Relaxed structures from a DFT study of these cases:
- the reaction MeSH → CH3S* + H* (by C-H scission; MeSH = methanethiol) on bare Mo(110)
- the reaction MeSH → SMe* + H* (by S-H scission; MeSH = methanethiol) on bare Mo(110)
- methanethiol adsorbed on bare Mo(110)
- the reaction MeSH → CH3S* + H* (MeSH = methanethiol) on bare Mo(110)

They can include metastable forms and reference structures, such as a clean host or a free molecule. Learned potentials proposed many of the starting structures, and made any amorphous part.

A slab (CH4Mo64S), relaxed in r2SCAN+rVV10 with the first 32 atoms held:
70
Lattice="10.8912 0 0 -3.6304 10.2683 0 0 0 25" pbc="T T F"
Mo 0.908 1.284 6
Mo 3.63 1.284 6
Mo 6.353 1.284 6
Mo 9.076 1.284 6
Mo 0 3.851 6
Mo 2.723 3.851 6
Mo 5.446 3.851 6
Mo 8.168 3.851 6
Mo -0.908 6.418 6
Mo 1.815 6.418 6
Mo 4.538 6.418 6
Mo 7.261 6.418 6
Mo -1.815 8.985 6
Mo 0.908 8.985 6
Mo 3.63 8.985 6
Mo 6.353 8.985 6
Mo 0 0 8.223
Mo 2.723 0 8.223
Mo 5.446 0 8.223
Mo 8.168 0 8.223
Mo -0.908 2.567 8.223
Mo 1.815 2.567 8.223
Mo 4.538 2.567 8.223
Mo 7.261 2.567 8.223
Mo -1.815 5.134 8.223
Mo 0.908 5.134 8.223
Mo 3.63 5.134 8.223
Mo 6.353 5.134 8.223
Mo -2.723 7.701 8.223
Mo 0 7.701 8.223
Mo 2.723 7.701 8.223
Mo 5.446 7.701 8.223
Mo 0.906 1.284 10.45
Mo 3.614 1.278 10.443
Mo 0.001 3.85 10.45
Mo 8.187 3.855 10.442
Mo 4.533 6.42 10.445
Mo 3.635 8.982 10.446
Mo 6.346 1.291 10.464
Mo 9.071 1.288 10.454
Mo 2.726 3.845 10.453
Mo 5.453 3.842 10.464
Mo -0.907 6.42 10.458
Mo 1.813 6.42 10.453
Mo 7.258 6.418 10.456
Mo -1.816 8.984 10.459
Mo 0.911 8.984 10.457
Mo 6.355 8.983 10.451
Mo 2.717 0.001 12.585
Mo 1.819 2.57 12.59
Mo 9.978 2.567 12.591
Mo -1.804 5.132 12.586
Mo 0.91 5.136 12.589
Mo 3.619 5.156 12.587
Mo 6.353 5.158 12.554
Mo -2.718 7.699 12.591
Mo -0.004 7.701 12.592
Mo 2.728 7.696 12.595
Mo 5.439 7.707 12.591
Mo 1.814 10.239 12.555
Mo 4.549 10.244 12.588
Mo 7.259 10.267 12.587
Mo 7.301 2.53 12.657
Mo 4.493 2.607 12.659
S 5.9 2.562 14.645
H 5.926 1.499 15.494
H 5.879 4.798 15.456
C 5.894 3.831 15.959
H 4.994 3.709 16.56
H 6.798 3.722 16.556

A slab (CH4Mo64S), relaxed in r2SCAN+rVV10 with the first 32 atoms held:
70
Lattice="10.8912 0 0 -3.6304 10.2683 0 0 0 25" pbc="T T F"
Mo 0.908 1.284 6
Mo 3.63 1.284 6
Mo 6.353 1.284 6
Mo 9.076 1.284 6
Mo 0 3.851 6
Mo 2.723 3.851 6
Mo 5.446 3.851 6
Mo 8.168 3.851 6
Mo -0.908 6.418 6
Mo 1.815 6.418 6
Mo 4.538 6.418 6
Mo 7.261 6.418 6
Mo -1.815 8.985 6
Mo 0.908 8.985 6
Mo 3.63 8.985 6
Mo 6.353 8.985 6
Mo 0 0 8.223
Mo 2.723 0 8.223
Mo 5.446 0 8.223
Mo 8.168 0 8.223
Mo -0.908 2.567 8.223
Mo 1.815 2.567 8.223
Mo 4.538 2.567 8.223
Mo 7.261 2.567 8.223
Mo -1.815 5.134 8.223
Mo 0.908 5.134 8.223
Mo 3.63 5.134 8.223
Mo 6.353 5.134 8.223
Mo -2.723 7.701 8.223
Mo 0 7.701 8.223
Mo 2.723 7.701 8.223
Mo 5.446 7.701 8.223
Mo 6.349 1.288 10.444
Mo 2.712 3.821 10.418
Mo -0.913 6.42 10.444
Mo 6.378 9.005 10.418
Mo 0.908 1.283 10.456
Mo 3.633 1.282 10.453
Mo 9.073 1.287 10.456
Mo -0.005 3.852 10.457
Mo 5.439 3.854 10.462
Mo 8.16 3.856 10.459
Mo 1.825 6.407 10.463
Mo 4.533 6.421 10.45
Mo 7.255 6.422 10.463
Mo -1.812 8.983 10.453
Mo 0.916 8.979 10.461
Mo 3.643 8.98 10.463
Mo -0.002 0.005 12.583
Mo 2.699 0.016 12.582
Mo 5.447 0.001 12.616
Mo 8.175 0.005 12.572
Mo -0.906 2.566 12.587
Mo 1.81 2.567 12.583
Mo 4.534 2.558 12.594
Mo 7.242 2.568 12.589
Mo 0.905 5.127 12.572
Mo 3.624 5.09 12.605
Mo 6.401 5.101 12.625
Mo -1.823 5.153 12.59
Mo -2.716 7.708 12.594
Mo -0.002 7.699 12.616
Mo 5.485 7.722 12.605
Mo 2.7 7.717 12.68
H 1.419 8.621 13.769
S 4.18 6.67 14.345
C 3.941 6.841 16.148
H 2.962 6.43 16.388
H 3.991 7.901 16.387
H 4.732 6.287 16.651

A slab (CH4Mo64S), relaxed in r2SCAN+rVV10 with the first 32 atoms held:
70
Lattice="10.8912 0 0 -3.6304 10.2683 0 0 0 25" pbc="T T F"
Mo 0.908 1.284 6
Mo 3.63 1.284 6
Mo 6.353 1.284 6
Mo 9.076 1.284 6
Mo 0 3.851 6
Mo 2.723 3.851 6
Mo 5.446 3.851 6
Mo 8.168 3.851 6
Mo -0.908 6.418 6
Mo 1.815 6.418 6
Mo 4.538 6.418 6
Mo 7.261 6.418 6
Mo -1.815 8.985 6
Mo 0.908 8.985 6
Mo 3.63 8.985 6
Mo 6.353 8.985 6
Mo 0 0 8.223
Mo 2.723 0 8.223
Mo 5.446 0 8.223
Mo 8.168 0 8.223
Mo -0.908 2.567 8.223
Mo 1.815 2.567 8.223
Mo 4.538 2.567 8.223
Mo 7.261 2.567 8.223
Mo -1.815 5.134 8.223
Mo 0.908 5.134 8.223
Mo 3.63 5.134 8.223
Mo 6.353 5.134 8.223
Mo -2.723 7.701 8.223
Mo 0 7.701 8.223
Mo 2.723 7.701 8.223
Mo 5.446 7.701 8.223
Mo 3.619 1.267 10.431
Mo 9.076 1.282 10.449
Mo 0 3.85 10.446
Mo 5.444 3.851 10.446
Mo 7.272 6.435 10.431
Mo 3.631 8.985 10.447
Mo 0.906 1.284 10.456
Mo 6.346 1.286 10.461
Mo 2.725 3.843 10.459
Mo 8.163 3.856 10.461
Mo -0.906 6.417 10.456
Mo 1.814 6.419 10.45
Mo 4.546 6.416 10.46
Mo -1.815 8.986 10.459
Mo 0.909 8.983 10.457
Mo 6.352 8.986 10.456
Mo 2.732 0.012 12.582
Mo 5.46 0.004 12.589
Mo 7.318 2.527 12.579
Mo -0.9 2.565 12.591
Mo 1.817 2.583 12.587
Mo 0.901 5.138 12.591
Mo 9.077 5.12 12.589
Mo 3.575 5.173 12.58
Mo -0.004 7.705 12.587
Mo 2.717 7.707 12.592
Mo 5.432 7.695 12.589
Mo 8.159 7.687 12.582
Mo -3.626 10.265 12.585
Mo 4.544 10.263 12.592
Mo 4.557 2.599 12.652
Mo 6.328 5.106 12.652
S 5.512 3.805 14.562
H 6.386 3.185 15.427
H 3.711 5.075 15.486
C 4.52 4.504 15.946
H 4.119 3.683 16.538
H 5.16 5.158 16.537

A slab (CH4Mo64S), relaxed in r2SCAN+rVV10 with the first 32 atoms held:
70
Lattice="10.8912 0 0 -3.6304 10.2683 0 0 0 25" pbc="T T F"
Mo 0.908 1.284 6
Mo 3.63 1.284 6
Mo 6.353 1.284 6
Mo 9.076 1.284 6
Mo 0 3.851 6
Mo 2.723 3.851 6
Mo 5.446 3.851 6
Mo 8.168 3.851 6
Mo -0.908 6.418 6
Mo 1.815 6.418 6
Mo 4.538 6.418 6
Mo 7.261 6.418 6
Mo -1.815 8.985 6
Mo 0.908 8.985 6
Mo 3.63 8.985 6
Mo 6.353 8.985 6
Mo 0 0 8.223
Mo 2.723 0 8.223
Mo 5.446 0 8.223
Mo 8.168 0 8.223
Mo -0.908 2.567 8.223
Mo 1.815 2.567 8.223
Mo 4.538 2.567 8.223
Mo 7.261 2.567 8.223
Mo -1.815 5.134 8.223
Mo 0.908 5.134 8.223
Mo 3.63 5.134 8.223
Mo 6.353 5.134 8.223
Mo -2.723 7.701 8.223
Mo 0 7.701 8.223
Mo 2.723 7.701 8.223
Mo 5.446 7.701 8.223
Mo 3.631 1.272 10.442
Mo 6.352 1.278 10.442
Mo 2.722 3.83 10.434
Mo 8.169 3.85 10.448
Mo -0.907 6.42 10.445
Mo 0.907 8.985 10.441
Mo 6.376 8.996 10.428
Mo 0.91 1.285 10.457
Mo 9.076 1.283 10.456
Mo -0.001 3.852 10.456
Mo 5.437 3.852 10.461
Mo 1.818 6.407 10.461
Mo 4.528 6.421 10.472
Mo 7.26 6.423 10.462
Mo -1.815 8.984 10.451
Mo 3.641 8.983 10.462
Mo 2.736 0.009 12.578
Mo 5.452 0.016 12.593
Mo 8.172 0.006 12.577
Mo -0.892 2.561 12.589
Mo 1.817 2.583 12.581
Mo 4.556 2.558 12.6
Mo 7.291 2.551 12.59
Mo -1.809 5.133 12.6
Mo 0.9 5.134 12.581
Mo 6.444 5.077 12.607
Mo -0.009 7.701 12.589
Mo 5.475 7.698 12.638
Mo 8.155 7.691 12.592
Mo 2.63 7.765 12.635
Mo -3.617 10.263 12.582
Mo 3.631 5.135 12.675
H 4.93 4.143 13.686
S 4.001 6.857 14.365
C 3.747 6.998 16.166
H 2.72 6.71 16.378
H 3.931 8.034 16.444
H 4.451 6.33 16.66

A slab (CH4Mo64S), relaxed in r2SCAN+rVV10 with the first 32 atoms held:
70
Lattice="10.8912 0 0 -3.6304 10.2683 0 0 0 25" pbc="T T F"
Mo 0.908 1.284 6
Mo 3.63 1.284 6
Mo 6.353 1.284 6
Mo 9.076 1.284 6
Mo 0 3.851 6
Mo 2.723 3.851 6
Mo 5.446 3.851 6
Mo 8.168 3.851 6
Mo -0.908 6.418 6
Mo 1.815 6.418 6
Mo 4.538 6.418 6
Mo 7.261 6.418 6
Mo -1.815 8.985 6
Mo 0.908 8.985 6
Mo 3.63 8.985 6
Mo 6.353 8.985 6
Mo 0 0 8.223
Mo 2.723 0 8.223
Mo 5.446 0 8.223
Mo 8.168 0 8.223
Mo -0.908 2.567 8.223
Mo 1.815 2.567 8.223
Mo 4.538 2.567 8.223
Mo 7.261 2.567 8.223
Mo -1.815 5.134 8.223
Mo 0.908 5.134 8.223
Mo 3.63 5.134 8.223
Mo 6.353 5.134 8.223
Mo -2.723 7.701 8.223
Mo 0 7.701 8.223
Mo 2.723 7.701 8.223
Mo 5.446 7.701 8.223
Mo 0.907 1.264 10.435
Mo 6.354 1.282 10.448
Mo 8.169 3.853 10.445
Mo -0.908 6.418 10.441
Mo 4.561 6.429 10.429
Mo -1.815 8.973 10.442
Mo 0.907 8.979 10.442
Mo 3.621 1.284 10.461
Mo 9.075 1.285 10.456
Mo 0.003 3.84 10.46
Mo 2.713 3.854 10.472
Mo 5.445 3.857 10.461
Mo 1.826 6.416 10.462
Mo 7.26 6.416 10.452
Mo 3.631 8.984 10.456
Mo 6.355 8.987 10.458
Mo 0.001 0.015 12.582
Mo 4.629 2.511 12.604
Mo 7.265 2.566 12.6
Mo 9.976 2.566 12.58
Mo 3.659 5.132 12.639
Mo 6.339 5.124 12.59
Mo 9.069 5.133 12.589
Mo 0.819 5.195 12.633
Mo -2.71 7.711 12.576
Mo 0.007 7.716 12.592
Mo 2.727 7.707 12.577
Mo 5.46 7.696 12.583
Mo -0.89 10.26 12.599
Mo 1.847 10.252 12.59
Mo 4.552 10.263 12.589
Mo 1.815 2.568 12.675
H 3.117 1.576 13.685
S 2.186 4.29 14.371
C 1.89 4.472 16.163
H 0.891 4.095 16.371
H 1.966 5.531 16.403
H 2.646 3.896 16.693

A slab (CH4Mo64S), relaxed in r2SCAN+rVV10 with the first 32 atoms held:
70
Lattice="10.8912 0 0 -3.6304 10.2683 0 0 0 25" pbc="T T F"
Mo 0.908 1.284 6
Mo 3.63 1.284 6
Mo 6.353 1.284 6
Mo 9.076 1.284 6
Mo 0 3.851 6
Mo 2.723 3.851 6
Mo 5.446 3.851 6
Mo 8.168 3.851 6
Mo -0.908 6.418 6
Mo 1.815 6.418 6
Mo 4.538 6.418 6
Mo 7.261 6.418 6
Mo -1.815 8.985 6
Mo 0.908 8.985 6
Mo 3.63 8.985 6
Mo 6.353 8.985 6
Mo 0 0 8.223
Mo 2.723 0 8.223
Mo 5.446 0 8.223
Mo 8.168 0 8.223
Mo -0.908 2.567 8.223
Mo 1.815 2.567 8.223
Mo 4.538 2.567 8.223
Mo 7.261 2.567 8.223
Mo -1.815 5.134 8.223
Mo 0.908 5.134 8.223
Mo 3.63 5.134 8.223
Mo 6.353 5.134 8.223
Mo -2.723 7.701 8.223
Mo 0 7.701 8.223
Mo 2.723 7.701 8.223
Mo 5.446 7.701 8.223
Mo 0.907 1.287 10.443
Mo 2.729 3.848 10.448
Mo 8.193 3.866 10.425
Mo 4.54 6.414 10.44
Mo 0.897 8.958 10.424
Mo 3.637 1.276 10.465
Mo 6.346 1.291 10.456
Mo 9.072 1.288 10.46
Mo 5.455 3.849 10.464
Mo 0.003 3.851 10.453
Mo -0.912 6.417 10.456
Mo 1.819 6.415 10.455
Mo 7.259 6.42 10.457
Mo -1.821 8.988 10.455
Mo 3.625 8.985 10.465
Mo 6.348 8.987 10.451
Mo 2.688 0.02 12.573
Mo 10.88 0.009 12.596
Mo 1.813 2.566 12.595
Mo 7.289 2.561 12.613
Mo 9.973 2.566 12.592
Mo -1.806 5.143 12.578
Mo 0.923 5.13 12.58
Mo 3.641 5.135 12.594
Mo 6.352 5.146 12.574
Mo -2.709 7.706 12.589
Mo -0.015 7.711 12.598
Mo 2.748 7.688 12.597
Mo 5.437 7.703 12.595
Mo 4.602 10.223 12.607
Mo 4.47 2.612 12.658
Mo 1.803 10.248 12.66
H 1.454 8.595 13.708
S 5.906 1.626 14.36
C 5.683 1.757 16.167
H 4.692 1.378 16.406
H 5.777 2.808 16.435
H 6.457 1.161 16.647

A slab (CH4Mo64S), relaxed in r2SCAN+rVV10 with the first 32 atoms held:
70
Lattice="10.8912 0 0 -3.6304 10.2683 0 0 0 25" pbc="T T F"
Mo 0.908 1.284 6
Mo 3.63 1.284 6
Mo 6.353 1.284 6
Mo 9.076 1.284 6
Mo 0 3.851 6
Mo 2.723 3.851 6
Mo 5.446 3.851 6
Mo 8.168 3.851 6
Mo -0.908 6.418 6
Mo 1.815 6.418 6
Mo 4.538 6.418 6
Mo 7.261 6.418 6
Mo -1.815 8.985 6
Mo 0.908 8.985 6
Mo 3.63 8.985 6
Mo 6.353 8.985 6
Mo 0 0 8.223
Mo 2.723 0 8.223
Mo 5.446 0 8.223
Mo 8.168 0 8.223
Mo -0.908 2.567 8.223
Mo 1.815 2.567 8.223
Mo 4.538 2.567 8.223
Mo 7.261 2.567 8.223
Mo -1.815 5.134 8.223
Mo 0.908 5.134 8.223
Mo 3.63 5.134 8.223
Mo 6.353 5.134 8.223
Mo -2.723 7.701 8.223
Mo 0 7.701 8.223
Mo 2.723 7.701 8.223
Mo 5.446 7.701 8.223
Mo 0.901 1.293 10.448
Mo 3.601 1.258 10.423
Mo 0.003 3.851 10.45
Mo -0.9 6.414 10.45
Mo 7.285 6.436 10.434
Mo 3.628 8.987 10.441
Mo 6.35 1.291 10.458
Mo 9.064 1.296 10.458
Mo 2.723 3.848 10.457
Mo 5.452 3.853 10.457
Mo 8.174 3.86 10.452
Mo 1.825 6.407 10.46
Mo 4.538 6.414 10.463
Mo -1.817 8.98 10.464
Mo 0.911 8.978 10.453
Mo 6.349 8.992 10.457
Mo 8.121 0.028 12.594
Mo 10.879 0.013 12.613
Mo 4.476 2.533 12.559
Mo 1.804 2.57 12.592
Mo 9.971 2.565 12.591
Mo 0.938 5.128 12.588
Mo 6.345 5.139 12.595
Mo 9.071 5.141 12.582
Mo -2.693 7.679 12.596
Mo 0.004 7.702 12.585
Mo 2.745 7.714 12.601
Mo 5.431 7.767 12.591
Mo -0.922 10.248 12.572
Mo 1.819 10.242 12.58
Mo 7.288 2.557 12.693
Mo 3.655 5.202 12.667
H 6.914 8.602 13.706
S 5.741 3.128 14.535
C 5.252 4.861 14.576
H 4.179 4.899 14.869
H 5.819 5.467 15.287
H 5.651 2.614 15.81

A slab (CH4Mo64S), relaxed in r2SCAN+rVV10 with the first 32 atoms held:
70
Lattice="10.8912 0 0 -3.6304 10.2683 0 0 0 25" pbc="T T F"
Mo 0.908 1.284 6
Mo 3.63 1.284 6
Mo 6.353 1.284 6
Mo 9.076 1.284 6
Mo 0 3.851 6
Mo 2.723 3.851 6
Mo 5.446 3.851 6
Mo 8.168 3.851 6
Mo -0.908 6.418 6
Mo 1.815 6.418 6
Mo 4.538 6.418 6
Mo 7.261 6.418 6
Mo -1.815 8.985 6
Mo 0.908 8.985 6
Mo 3.63 8.985 6
Mo 6.353 8.985 6
Mo 0 0 8.223
Mo 2.723 0 8.223
Mo 5.446 0 8.223
Mo 8.168 0 8.223
Mo -0.908 2.567 8.223
Mo 1.815 2.567 8.223
Mo 4.538 2.567 8.223
Mo 7.261 2.567 8.223
Mo -1.815 5.134 8.223
Mo 0.908 5.134 8.223
Mo 3.63 5.134 8.223
Mo 6.353 5.134 8.223
Mo -2.723 7.701 8.223
Mo 0 7.701 8.223
Mo 2.723 7.701 8.223
Mo 5.446 7.701 8.223
Mo 6.349 1.288 10.444
Mo 2.712 3.821 10.417
Mo -0.913 6.42 10.444
Mo 4.534 6.421 10.448
Mo 6.378 9.005 10.417
Mo 0.908 1.283 10.455
Mo 3.633 1.282 10.453
Mo 9.072 1.288 10.457
Mo -0.006 3.852 10.457
Mo 5.44 3.854 10.463
Mo 8.159 3.857 10.459
Mo 1.824 6.408 10.463
Mo 7.256 6.422 10.463
Mo -1.812 8.983 10.453
Mo 0.917 8.978 10.46
Mo 3.642 8.98 10.463
Mo -0.002 0.006 12.583
Mo 2.698 0.017 12.582
Mo 5.447 0 12.614
Mo 8.175 0.004 12.573
Mo -0.904 2.565 12.587
Mo 1.809 2.567 12.583
Mo 4.535 2.558 12.593
Mo 7.24 2.569 12.59
Mo 0.906 5.126 12.573
Mo 3.622 5.09 12.602
Mo 6.399 5.102 12.63
Mo 9.067 5.154 12.59
Mo -2.715 7.707 12.594
Mo 0 7.7 12.615
Mo 5.485 7.724 12.602
Mo 2.702 7.716 12.683
H 1.42 8.623 13.768
S 4.189 6.664 14.342
C 3.992 6.804 16.154
H 3.018 6.393 16.411
H 4.053 7.86 16.409
H 4.793 6.24 16.627
